Relaxed structures: C2/m NbAs2(001) on P-3m1 CaO2H2(0001)

5 cells of NbAs2(001) on 7 of CaO2H2(0001), with [150] along [5-4-10]; the film is strained by +1.0% and −3.8% in the plane and +1.1% along its normal. The learned potential PET-MAD placed the film on the substrate, for up to three pairs of terminations. DFT then relaxed up to 6 Å on each side of the interface, with the rest of the substrate held and the rest of the film rigid, and the same atoms of each slab alone.

The interface (40 As, 28 Ca, 56 H, 20 Nb and 56 O atoms), relaxed in r2SCAN+rVV10:
200
Lattice="-1.7863 9.2819 0 -7.1452 -6.1879 0 0 0 44.8" pbc="T T F"
H -7.137 -2.073 6.69
H -3.564 -2.073 6.69
H -5.351 1.021 6.69
H -1.778 1.021 6.69
H -7.137 4.114 6.69
H -3.564 4.114 6.69
H -1.778 7.208 6.69
O -7.141 -2.071 7.648
O -3.569 -2.071 7.648
O -5.355 1.023 7.648
O -1.782 1.023 7.648
O -7.141 4.117 7.648
O -3.569 4.117 7.648
O -1.782 7.21 7.648
Ca -5.354 -3.103 8.781
Ca -7.14 -0.009 8.781
Ca -3.567 -0.009 8.781
Ca -8.926 3.085 8.781
Ca -5.354 3.085 8.781
Ca -1.781 3.085 8.781
Ca -3.567 6.179 8.781
O -7.14 -4.133 9.931
O -5.354 -1.039 9.931
O -1.781 -1.039 9.931
O -7.14 2.055 9.931
O -3.567 2.055 9.931
O -5.354 5.149 9.931
O -1.781 5.149 9.931
H -7.145 -4.136 10.893
H -5.359 -1.042 10.893
H -1.786 -1.042 10.893
H -7.145 2.052 10.893
H -3.573 2.052 10.893
H -5.359 5.146 10.893
H -1.786 5.146 10.893
H -7.147 -2.063 11.472
H -3.575 -2.063 11.472
H -5.361 1.031 11.472
H -1.788 1.031 11.472
H -7.147 4.125 11.472
H -3.575 4.125 11.472
H -1.788 7.219 11.472
O -7.145 -2.063 12.434
O -3.573 -2.063 12.434
O -5.359 1.031 12.434
O -1.786 1.031 12.434
O -7.145 4.125 12.434
O -3.573 4.125 12.434
O -1.786 7.219 12.434
Ca -5.359 -3.094 13.583
Ca -7.145 0 13.583
Ca -3.573 0 13.583
Ca 0 0 13.583
Ca -5.359 3.094 13.583
Ca -1.786 3.094 13.583
Ca -3.573 6.188 13.583
O -7.145 -4.125 14.732
O -5.359 -1.031 14.732
O -1.786 -1.031 14.732
O -7.145 2.063 14.732
O -3.573 2.063 14.732
O -5.359 5.157 14.732
O -1.786 5.157 14.732
H -7.145 -4.125 15.699
H -5.359 -1.031 15.699
H -1.786 -1.031 15.699
H -7.145 2.063 15.699
H -3.573 2.063 15.699
H -5.359 5.157 15.699
H -1.786 5.157 15.699
H -7.145 -2.063 16.196
H -3.573 -2.063 16.196
H -5.359 1.031 16.196
H -1.786 1.031 16.196
H -7.145 4.125 16.196
H -3.573 4.125 16.196
H -1.786 7.219 16.196
O -7.145 -2.063 17.163
O -3.573 -2.063 17.163
O -5.359 1.031 17.163
O -1.786 1.031 17.163
O -7.145 4.125 17.163
O -3.573 4.125 17.163
O -1.786 7.219 17.163
Ca -5.359 -3.094 18.312
Ca -7.145 0 18.312
Ca -3.573 0 18.312
Ca 0 0 18.312
Ca -5.359 3.094 18.312
Ca -1.786 3.094 18.312
Ca -3.573 6.188 18.312
O -7.145 -4.125 19.461
O -5.359 -1.031 19.461
O -1.786 -1.031 19.461
O -7.145 2.063 19.461
O -3.573 2.063 19.461
O -5.359 5.157 19.461
O -1.786 5.157 19.461
H -6.811 -4.296 20.353
H -5.389 -1.047 20.422
H -1.78 -0.758 20.386
H -7.416 1.899 20.373
H -3.558 2.079 20.424
H -1.686 5.143 20.42
H -5.41 5.156 20.423
H -1.585 1.478 20.947
H -6.917 3.753 20.931
H -3.249 -2.137 20.953
H -5.595 1.391 20.962
H -7.442 -2.215 21.051
H -2.216 6.948 21.167
H -3.437 4.308 21.447
O -1.815 1.169 21.832
O -7.161 4.078 21.805
O -3.484 -2.068 21.886
O -5.471 1.239 21.906
O -7.351 -2.013 21.989
O -1.923 7.103 22.072
O -3.539 4.232 22.403
Ca -3.634 0.103 22.677
Ca -5.405 -3.084 22.824
Ca -7.123 0.045 23.022
Ca -0.07 -0.013 22.952
Ca -5.461 3.24 23.322
Ca -1.802 2.994 23.399
Ca -3.724 6.303 23.486
O -7.018 -4.2 23.955
O -5.335 -1.034 24.069
O -1.96 -0.617 24.152
O -7.409 1.949 24.238
O -3.731 1.892 24.263
O -5.658 5.417 24.265
H -4.594 -1.265 24.671
H -4.209 1.225 24.801
H -6.878 -4.247 24.915
H -2.493 -1.022 24.884
O -8.037 -0.825 24.972
H -7.215 2.555 24.984
H -1.627 4.78 25.309
H -5.359 3.435 25.611
Nb -5.862 5.214 26.225
Nb -6.284 -1.471 26.285
Nb -8.336 0.925 26.347
Nb -3.733 2.825 26.428
Nb -1.592 0.285 26.453
As -3.668 -1.466 26.767
As -1.124 2.87 26.791
As -3.299 5.405 26.811
As -5.741 1.027 26.924
As -7.921 3.513 26.858
As -5.605 -3.139 28.299
As -7.731 -0.674 28.39
As -3.096 1.177 28.401
As -5.227 3.69 28.429
As -2.703 7.954 28.389
Nb -5.14 -0.576 28.944
Nb -0.478 1.281 28.939
Nb -2.602 3.769 28.931
Nb -4.775 6.236 28.945
Nb -7.241 1.9 28.972
As -3.398 -1.252 30.869
As -5.536 1.215 30.88
As -0.891 3.083 30.878
As -7.687 3.714 30.88
As -3.049 5.562 30.875
As -6.19 -1.489 31.236
As -1.546 0.367 31.236
As -8.333 0.986 31.236
As -3.689 2.843 31.236
As -5.833 5.318 31.236
Nb -4.466 -2.177 33.141
Nb -6.61 0.298 33.141
Nb -1.965 2.154 33.141
Nb -8.753 2.773 33.141
Nb -4.109 4.63 33.141
As -6.493 -3.93 33.724
As -3.993 0.402 33.724
As -6.136 2.877 33.724
As -1.492 4.734 33.724
As -3.635 7.209 33.724
As -5.928 -1.279 35.276
As -1.284 0.577 35.276
As -8.072 1.196 35.276
As -3.428 3.052 35.276
As -5.571 5.527 35.276
Nb -3.315 -1.18 35.817
Nb -5.459 1.295 35.817
Nb -0.815 3.151 35.817
Nb -7.603 3.77 35.817
Nb -2.958 5.627 35.817
As -6.283 -3.75 37.843
As -3.782 0.582 37.843
As -5.926 3.057 37.843
As -1.281 4.913 37.843
As -3.425 7.389 37.843
As -4.027 -1.798 38.302
As -6.171 0.678 38.302
As -1.526 2.534 38.302
As -8.314 3.153 38.302
As -3.67 5.009 38.302

The strained slab of C2/m NbAs2(001) alone (40 As and 20 Nb atoms), relaxed in r2SCAN+rVV10:
60
Lattice="-1.7863 9.2819 0 -7.1452 -6.1879 0 0 0 25.6" pbc="T T F"
As -7.079 -5.968 6.957
As -4.579 -1.636 6.957
As -6.722 0.839 6.957
As -2.078 2.695 6.957
As -4.221 5.17 6.957
Nb -5.146 -4.28 7.322
Nb -7.29 -1.805 7.322
Nb -2.645 0.052 7.322
Nb -4.789 2.527 7.322
Nb -2.288 6.858 7.322
As -5.874 -2.742 9.188
As -1.23 -0.885 9.188
As -8.018 -0.266 9.188
As -3.373 1.59 9.188
As -5.517 4.065 9.188
Nb -3.192 -2.591 9.308
Nb -5.336 -0.115 9.308
Nb -0.692 1.741 9.308
Nb -7.479 2.36 9.308
Nb -2.835 4.216 9.308
As -6.201 -5.195 11.275
As -3.701 -0.863 11.275
As -5.844 1.612 11.275
As -1.2 3.468 11.275
As -3.343 5.943 11.275
As -4.337 -3.575 11.655
As -6.481 -1.1 11.655
As -1.836 0.756 11.655
As -3.98 3.231 11.655
As -1.479 7.563 11.655
Nb -4.757 -1.788 13.559
Nb -0.113 0.068 13.559
Nb -6.901 0.687 13.559
Nb -2.256 2.543 13.559
Nb -4.4 5.018 13.559
As -6.784 -3.541 14.143
As -2.14 -1.684 14.143
As -4.283 0.791 14.143
As -6.427 3.266 14.143
As -1.783 5.122 14.143
As -4.075 -3.366 15.695
As -6.219 -0.891 15.695
As -1.575 0.966 15.695
As -8.363 1.585 15.695
As -3.718 3.441 15.695
Nb -6.107 -5.123 16.236
Nb -3.606 -0.791 16.236
Nb -5.75 1.684 16.236
Nb -1.105 3.54 16.236
Nb -3.249 6.015 16.236
As -6.574 -3.361 18.262
As -1.929 -1.505 18.262
As -4.073 0.971 18.262
As -6.216 3.446 18.262
As -1.572 5.302 18.262
As -6.819 -5.74 18.721
As -4.318 -1.409 18.721
As -6.461 1.066 18.721
As -1.817 2.923 18.721
As -3.961 5.398 18.721

The interface (40 As, 28 Ca, 56 H, 20 Nb and 56 O atoms), relaxed in r2SCAN+rVV10:
200
Lattice="-1.7863 9.2819 0 -7.1452 -6.1879 0 0 0 46.08" pbc="T T F"
H -7.137 -2.073 6.543
H -3.564 -2.073 6.543
H -5.351 1.021 6.543
H -1.778 1.021 6.543
H -7.137 4.114 6.543
H -3.564 4.114 6.543
H -1.778 7.208 6.543
O -7.141 -2.071 7.5
O -3.569 -2.071 7.5
O -5.355 1.023 7.5
O -1.782 1.023 7.5
O -7.141 4.117 7.5
O -3.569 4.117 7.5
O -1.782 7.21 7.5
Ca -5.354 -3.103 8.633
Ca -7.14 -0.009 8.633
Ca -3.567 -0.009 8.633
Ca -8.926 3.085 8.633
Ca -5.354 3.085 8.633
Ca -1.781 3.085 8.633
Ca -3.567 6.179 8.633
O -7.14 -4.133 9.784
O -5.354 -1.039 9.784
O -1.781 -1.039 9.784
O -7.14 2.055 9.784
O -3.567 2.055 9.784
O -5.354 5.149 9.784
O -1.781 5.149 9.784
H -7.145 -4.136 10.745
H -5.359 -1.042 10.745
H -1.786 -1.042 10.745
H -7.145 2.052 10.745
H -3.573 2.052 10.745
H -5.359 5.146 10.745
H -1.786 5.146 10.745
H -7.147 -2.063 11.325
H -3.575 -2.063 11.325
H -5.361 1.031 11.325
H -1.788 1.031 11.325
H -7.147 4.125 11.325
H -3.575 4.125 11.325
H -1.788 7.219 11.325
O -7.145 -2.063 12.287
O -3.573 -2.063 12.287
O -5.359 1.031 12.287
O -1.786 1.031 12.287
O -7.145 4.125 12.287
O -3.573 4.125 12.287
O -1.786 7.219 12.287
Ca -5.359 -3.094 13.436
Ca -7.145 0 13.436
Ca -3.573 0 13.436
Ca 0 0 13.436
Ca -5.359 3.094 13.436
Ca -1.786 3.094 13.436
Ca -3.573 6.188 13.436
O -7.145 -4.125 14.585
O -5.359 -1.031 14.585
O -1.786 -1.031 14.585
O -7.145 2.063 14.585
O -3.573 2.063 14.585
O -5.359 5.157 14.585
O -1.786 5.157 14.585
H -7.145 -4.125 15.552
H -5.359 -1.031 15.552
H -1.786 -1.031 15.552
H -7.145 2.063 15.552
H -3.573 2.063 15.552
H -5.359 5.157 15.552
H -1.786 5.157 15.552
H -7.145 -2.063 16.049
H -3.573 -2.063 16.049
H -5.359 1.031 16.049
H -1.786 1.031 16.049
H -7.145 4.125 16.049
H -3.573 4.125 16.049
H -1.786 7.219 16.049
O -7.145 -2.063 17.016
O -3.573 -2.063 17.016
O -5.359 1.031 17.016
O -1.786 1.031 17.016
O -7.145 4.125 17.016
O -3.573 4.125 17.016
O -1.786 7.219 17.016
Ca -5.359 -3.094 18.165
Ca -7.145 0 18.165
Ca -3.573 0 18.165
Ca 0 0 18.165
Ca -5.359 3.094 18.165
Ca -1.786 3.094 18.165
Ca -3.573 6.188 18.165
O -7.145 -4.125 19.314
O -5.359 -1.031 19.314
O -1.786 -1.031 19.314
O -7.145 2.063 19.314
O -3.573 2.063 19.314
O -5.359 5.157 19.314
O -1.786 5.157 19.314
H -7.133 -4.146 20.277
H -5.364 -1.048 20.277
H -1.784 -1.003 20.277
H -7.143 2.039 20.277
H -3.584 2.087 20.277
H -5.363 5.168 20.278
H -1.781 5.158 20.278
H -7.19 -2.106 20.807
H -5.3 1.028 20.84
H -7.115 4.091 20.809
H -1.86 7.198 20.823
H -3.51 -2.025 20.866
H -1.843 1.063 20.852
H -3.564 4.166 20.875
O -7.167 -2.077 21.77
O -3.547 -2.045 21.828
O -5.336 1.039 21.803
O -1.814 1.038 21.815
O -7.138 4.118 21.772
O -3.57 4.142 21.838
O -1.821 7.209 21.785
Ca -5.359 -3.093 22.899
Ca -7.15 -0.001 22.88
Ca -0.007 0.001 22.901
Ca -3.579 0.007 23.006
Ca -5.363 3.099 22.962
Ca -1.79 3.095 22.972
Ca -3.575 6.195 23.011
O -7.126 -4.127 24.042
O -5.403 -1.041 24.041
O -7.167 2.054 24.017
O -1.772 -1.012 24.119
O -3.588 2.076 24.12
O -5.397 5.162 24.083
O -1.756 5.168 24.092
H -7.041 -4.193 24.996
H -5.484 -1.112 24.995
H -7.223 1.98 24.973
H -5.42 5.157 25.043
H -1.609 5.158 25.041
H -1.639 -0.946 25.069
H -3.532 2.122 25.078
As -3.759 -1.539 27.038
As -5.916 0.923 27.05
As -1.343 2.785 27.067
As -8.112 3.391 27.069
As -3.449 5.268 27.053
Nb -6.218 -3.625 28.495
Nb -3.685 0.717 28.501
Nb -5.847 3.184 28.497
Nb -1.207 5.045 28.504
Nb -3.331 7.527 28.507
As -5.711 -1.031 29.045
As -5.36 5.777 29.047
As -1.058 0.829 29.082
As -7.845 1.444 29.068
As -3.211 3.304 29.071
As -7.668 -2.731 30.574
As -3.022 -0.873 30.574
As -5.167 1.602 30.571
As -7.312 4.077 30.57
As -2.666 5.932 30.577
Nb -5.049 -2.63 31.215
Nb -7.19 -0.157 31.218
Nb -2.549 1.702 31.224
Nb -4.695 4.178 31.219
Nb -2.188 8.507 31.223
As -5.449 -0.82 33.118
As -0.804 1.037 33.118
As -7.592 1.655 33.118
As -2.948 3.512 33.118
As -5.091 5.987 33.118
As -6.141 -3.549 33.478
As -3.64 0.782 33.478
As -5.784 3.257 33.478
As -1.139 5.114 33.478
As -3.283 7.589 33.478
Nb -6.552 -1.752 35.374
Nb -1.908 0.105 35.374
Nb -4.051 2.58 35.374
Nb -6.195 5.055 35.374
Nb -1.55 6.912 35.374
As -3.935 -1.65 35.977
As -6.079 0.825 35.977
As -1.434 2.681 35.977
As -8.222 3.3 35.977
As -3.578 5.157 35.977
As -5.855 -3.32 37.53
As -7.999 -0.845 37.53
As -3.354 1.012 37.53
As -5.498 3.487 37.53
As -2.997 7.819 37.53
Nb -5.374 -0.735 38.082
Nb -0.73 1.121 38.082
Nb -7.518 1.74 38.082
Nb -2.873 3.596 38.082
Nb -5.017 6.071 38.082
As -3.18 -0.995 39.541
As -5.323 1.48 39.541
As -0.679 3.336 39.541
As -7.467 3.955 39.541
As -2.822 5.811 39.541

The strained slab of C2/m NbAs2(001) alone (40 As and 20 Nb atoms), relaxed in r2SCAN+rVV10:
60
Lattice="-1.7863 9.2819 0 -7.1452 -6.1879 0 0 0 25.6" pbc="T T F"
As -3.812 -1.561 6.595
As -5.947 0.917 6.592
As -1.303 2.771 6.591
As -8.1 3.387 6.598
As -3.436 5.259 6.58
Nb -6.207 -3.624 8.035
Nb -3.705 0.708 8.034
Nb -5.851 3.18 8.035
Nb -1.206 5.039 8.032
Nb -3.347 7.513 8.033
As -5.717 -1.037 8.589
As -1.071 0.817 8.588
As -7.86 1.436 8.595
As -3.216 3.294 8.594
As -5.359 5.767 8.592
As -7.675 -2.739 10.105
As -3.03 -0.883 10.106
As -5.174 1.591 10.106
As -7.318 4.067 10.107
As -2.674 5.923 10.105
Nb -5.056 -2.64 10.751
Nb -7.201 -0.166 10.752
Nb -2.556 1.691 10.752
Nb -4.7 4.166 10.752
Nb -2.199 8.498 10.752
As -5.457 -0.831 12.651
As -0.813 1.026 12.651
As -7.601 1.644 12.651
As -2.956 3.501 12.651
As -5.1 5.976 12.651
As -6.149 -3.56 13.011
As -3.649 0.771 13.011
As -5.792 3.246 13.011
As -1.148 5.103 13.011
As -3.291 7.578 13.011
Nb -6.561 -1.763 14.907
Nb -1.916 0.094 14.907
Nb -4.06 2.569 14.907
Nb -6.203 5.044 14.907
Nb -1.559 6.901 14.907
As -3.944 -1.661 15.51
As -6.087 0.814 15.51
As -1.443 2.67 15.51
As -8.231 3.289 15.51
As -3.587 5.146 15.51
As -5.864 -3.331 17.062
As -8.007 -0.856 17.062
As -3.363 1.001 17.062
As -5.506 3.476 17.062
As -3.005 7.808 17.062
Nb -5.383 -0.746 17.615
Nb -0.738 1.11 17.615
Nb -7.526 1.729 17.615
Nb -2.882 3.585 17.615
Nb -5.025 6.06 17.615
As -3.188 -1.006 19.074
As -5.332 1.469 19.074
As -0.687 3.325 19.074
As -7.475 3.944 19.074
As -2.831 5.8 19.074

The interface (40 As, 28 Ca, 56 H, 20 Nb and 56 O atoms), relaxed in r2SCAN+rVV10:
200
Lattice="-1.7863 9.2819 0 -7.1452 -6.1879 0 0 0 46.08" pbc="T T F"
H -7.137 -2.073 6.771
H -3.564 -2.073 6.771
H -5.351 1.021 6.771
H -1.778 1.021 6.771
H -7.137 4.114 6.771
H -3.564 4.114 6.771
H -1.778 7.208 6.771
O -7.141 -2.071 7.729
O -3.569 -2.071 7.729
O -5.355 1.023 7.729
O -1.782 1.023 7.729
O -7.141 4.117 7.729
O -3.569 4.117 7.729
O -1.782 7.21 7.729
Ca -5.354 -3.103 8.862
Ca -7.14 -0.009 8.862
Ca -3.567 -0.009 8.862
Ca -8.926 3.085 8.862
Ca -5.354 3.085 8.862
Ca -1.781 3.085 8.862
Ca -3.567 6.179 8.862
O -7.14 -4.133 10.012
O -5.354 -1.039 10.012
O -1.781 -1.039 10.012
O -7.14 2.055 10.012
O -3.567 2.055 10.012
O -5.354 5.149 10.012
O -1.781 5.149 10.012
H -7.145 -4.136 10.974
H -5.359 -1.042 10.974
H -1.786 -1.042 10.974
H -7.145 2.052 10.974
H -3.573 2.052 10.974
H -5.359 5.146 10.974
H -1.786 5.146 10.974
H -7.147 -2.063 11.553
H -3.575 -2.063 11.553
H -5.361 1.031 11.553
H -1.788 1.031 11.553
H -7.147 4.125 11.553
H -3.575 4.125 11.553
H -1.788 7.219 11.553
O -7.145 -2.063 12.515
O -3.573 -2.063 12.515
O -5.359 1.031 12.515
O -1.786 1.031 12.515
O -7.145 4.125 12.515
O -3.573 4.125 12.515
O -1.786 7.219 12.515
Ca -5.359 -3.094 13.664
Ca -7.145 0 13.664
Ca -3.573 0 13.664
Ca 0 0 13.664
Ca -5.359 3.094 13.664
Ca -1.786 3.094 13.664
Ca -3.573 6.188 13.664
O -7.145 -4.125 14.813
O -5.359 -1.031 14.813
O -1.786 -1.031 14.813
O -7.145 2.063 14.813
O -3.573 2.063 14.813
O -5.359 5.157 14.813
O -1.786 5.157 14.813
H -7.145 -4.125 15.78
H -5.359 -1.031 15.78
H -1.786 -1.031 15.78
H -7.145 2.063 15.78
H -3.573 2.063 15.78
H -5.359 5.157 15.78
H -1.786 5.157 15.78
H -7.145 -2.063 16.277
H -3.573 -2.063 16.277
H -5.359 1.031 16.277
H -1.786 1.031 16.277
H -7.145 4.125 16.277
H -3.573 4.125 16.277
H -1.786 7.219 16.277
O -7.145 -2.063 17.244
O -3.573 -2.063 17.244
O -5.359 1.031 17.244
O -1.786 1.031 17.244
O -7.145 4.125 17.244
O -3.573 4.125 17.244
O -1.786 7.219 17.244
Ca -5.359 -3.094 18.393
Ca -7.145 0 18.393
Ca -3.573 0 18.393
Ca 0 0 18.393
Ca -5.359 3.094 18.393
Ca -1.786 3.094 18.393
Ca -3.573 6.188 18.393
O -7.145 -4.125 19.542
O -5.359 -1.031 19.542
O -1.786 -1.031 19.542
O -7.145 2.063 19.542
O -3.573 2.063 19.542
O -5.359 5.157 19.542
O -1.786 5.157 19.542
H -7.138 -4.133 20.506
H -5.364 -1.014 20.506
H -1.783 -1.035 20.506
H -7.158 2.062 20.506
H -3.566 2.061 20.506
H -1.79 5.14 20.506
H -5.356 5.178 20.506
H -1.809 1.016 21.041
H -1.784 7.194 21.039
H -7.113 -2.064 21.053
H -3.596 -2.037 21.072
H -5.349 1.069 21.087
H -7.092 4.133 21.075
H -3.624 4.114 21.061
O -7.129 -2.058 22.016
O -3.582 -2.054 22.035
O -5.352 1.046 22.05
O -1.8 1.025 22.005
O -7.124 4.133 22.038
O -3.595 4.123 22.025
O -1.782 7.215 22.002
Ca 0 0.001 23.131
Ca -1.787 3.095 23.131
Ca -5.358 -3.088 23.188
Ca -7.144 0.004 23.16
Ca -3.572 0.004 23.191
Ca -5.359 3.1 23.22
Ca -3.573 6.19 23.154
O -7.163 -4.132 24.267
O -5.371 -1.021 24.329
O -1.766 -1.03 24.275
O -7.174 2.062 24.308
O -3.549 2.075 24.309
O -5.353 5.179 24.331
O -1.785 5.151 24.259
H -7.168 -4.143 25.226
H -1.719 -1.042 25.232
H -1.763 5.151 25.218
H -5.377 -1.046 25.289
H -7.224 2.027 25.266
H -3.485 2.056 25.266
H -5.318 5.184 25.291
As -5.702 -4.93 27.446
As -5.345 1.891 27.449
As -3.231 -0.572 27.457
As -0.728 3.727 27.451
As -2.893 6.219 27.459
As -5.475 -2.55 27.995
As -0.835 -0.678 28.005
As -7.636 -0.074 27.986
As -2.957 1.805 28.025
As -5.102 4.266 28.013
Nb -5.089 -4.384 29.932
Nb -7.236 -1.909 29.928
Nb -2.59 -0.049 29.937
Nb -4.731 2.425 29.938
Nb -2.236 6.755 29.931
As -3.081 -2.623 30.514
As -5.225 -0.148 30.512
As -0.578 1.707 30.514
As -7.367 2.326 30.511
As -2.723 4.183 30.516
As -5.719 -2.755 32.025
As -1.074 -0.899 32.028
As -7.862 -0.281 32.024
As -3.218 1.577 32.031
As -5.362 4.053 32.029
Nb -6.197 -5.321 32.612
Nb -3.697 -0.989 32.612
Nb -5.84 1.486 32.612
Nb -1.196 3.342 32.612
Nb -3.34 5.817 32.612
As -3.261 -2.795 34.519
As -5.405 -0.32 34.519
As -0.76 1.537 34.519
As -7.548 2.155 34.519
As -2.904 4.012 34.519
As -5.122 -4.407 34.895
As -7.266 -1.932 34.895
As -2.621 -0.076 34.895
As -4.765 2.399 34.895
As -2.264 6.731 34.895
Nb -6.787 -3.682 36.865
Nb -2.143 -1.826 36.865
Nb -4.286 0.649 36.865
Nb -6.43 3.124 36.865
Nb -1.785 4.981 36.865
As -4.821 -1.98 37.023
As -0.177 -0.124 37.023
As -6.965 0.495 37.023
As -2.32 2.351 37.023
As -4.464 4.826 37.023
Nb -3.971 -3.414 38.934
Nb -6.115 -0.939 38.934
Nb -1.47 0.918 38.934
Nb -8.258 1.537 38.934
Nb -3.614 3.393 38.934
As -5.91 -5.091 39.295
As -3.409 -0.76 39.295
As -5.552 1.716 39.295
As -0.908 3.572 39.295
As -3.051 6.047 39.295

The strained slab of C2/m NbAs2(001) alone (40 As and 20 Nb atoms), relaxed in r2SCAN+rVV10:
60
Lattice="-1.7863 9.2819 0 -7.1452 -6.1879 0 0 0 25.6" pbc="T T F"
As -5.682 -4.915 6.877
As -7.826 -2.439 6.877
As -3.181 -0.583 6.877
As -5.325 1.892 6.877
As -2.824 6.224 6.877
As -5.437 -2.535 7.43
As -0.792 -0.678 7.43
As -7.58 -0.059 7.43
As -2.936 1.797 7.43
As -5.079 4.272 7.43
Nb -5.056 -4.377 9.36
Nb -7.199 -1.902 9.36
Nb -2.555 -0.045 9.36
Nb -4.698 2.43 9.36
Nb -2.197 6.762 9.36
As -3.042 -2.616 9.938
As -5.186 -0.141 9.938
As -0.541 1.716 9.938
As -7.329 2.335 9.938
As -2.685 4.191 9.938
As -5.702 -2.765 11.457
As -1.058 -0.909 11.457
As -7.846 -0.29 11.457
As -3.202 1.566 11.457
As -5.345 4.041 11.457
Nb -6.177 -5.329 12.038
Nb -3.677 -0.997 12.038
Nb -5.82 1.478 12.038
Nb -1.176 3.334 12.038
Nb -3.319 5.809 12.038
As -3.241 -2.803 13.944
As -5.385 -0.328 13.944
As -0.74 1.529 13.944
As -7.528 2.148 13.944
As -2.884 4.004 13.944
As -5.102 -4.415 14.321
As -7.245 -1.94 14.321
As -2.601 -0.084 14.321
As -4.745 2.391 14.321
As -2.244 6.723 14.321
Nb -6.767 -3.69 16.29
Nb -2.123 -1.834 16.29
Nb -4.266 0.641 16.29
Nb -6.41 3.116 16.29
Nb -1.765 4.973 16.29
As -4.801 -1.988 16.448
As -0.157 -0.132 16.448
As -6.945 0.487 16.448
As -2.3 2.343 16.448
As -4.444 4.818 16.448
Nb -3.951 -3.422 18.36
Nb -6.095 -0.947 18.36
Nb -1.45 0.91 18.36
Nb -8.238 1.529 18.36
Nb -3.594 3.385 18.36
As -5.889 -5.099 18.721
As -3.389 -0.768 18.721
As -5.532 1.708 18.721
As -0.888 3.564 18.721
As -3.031 6.039 18.721
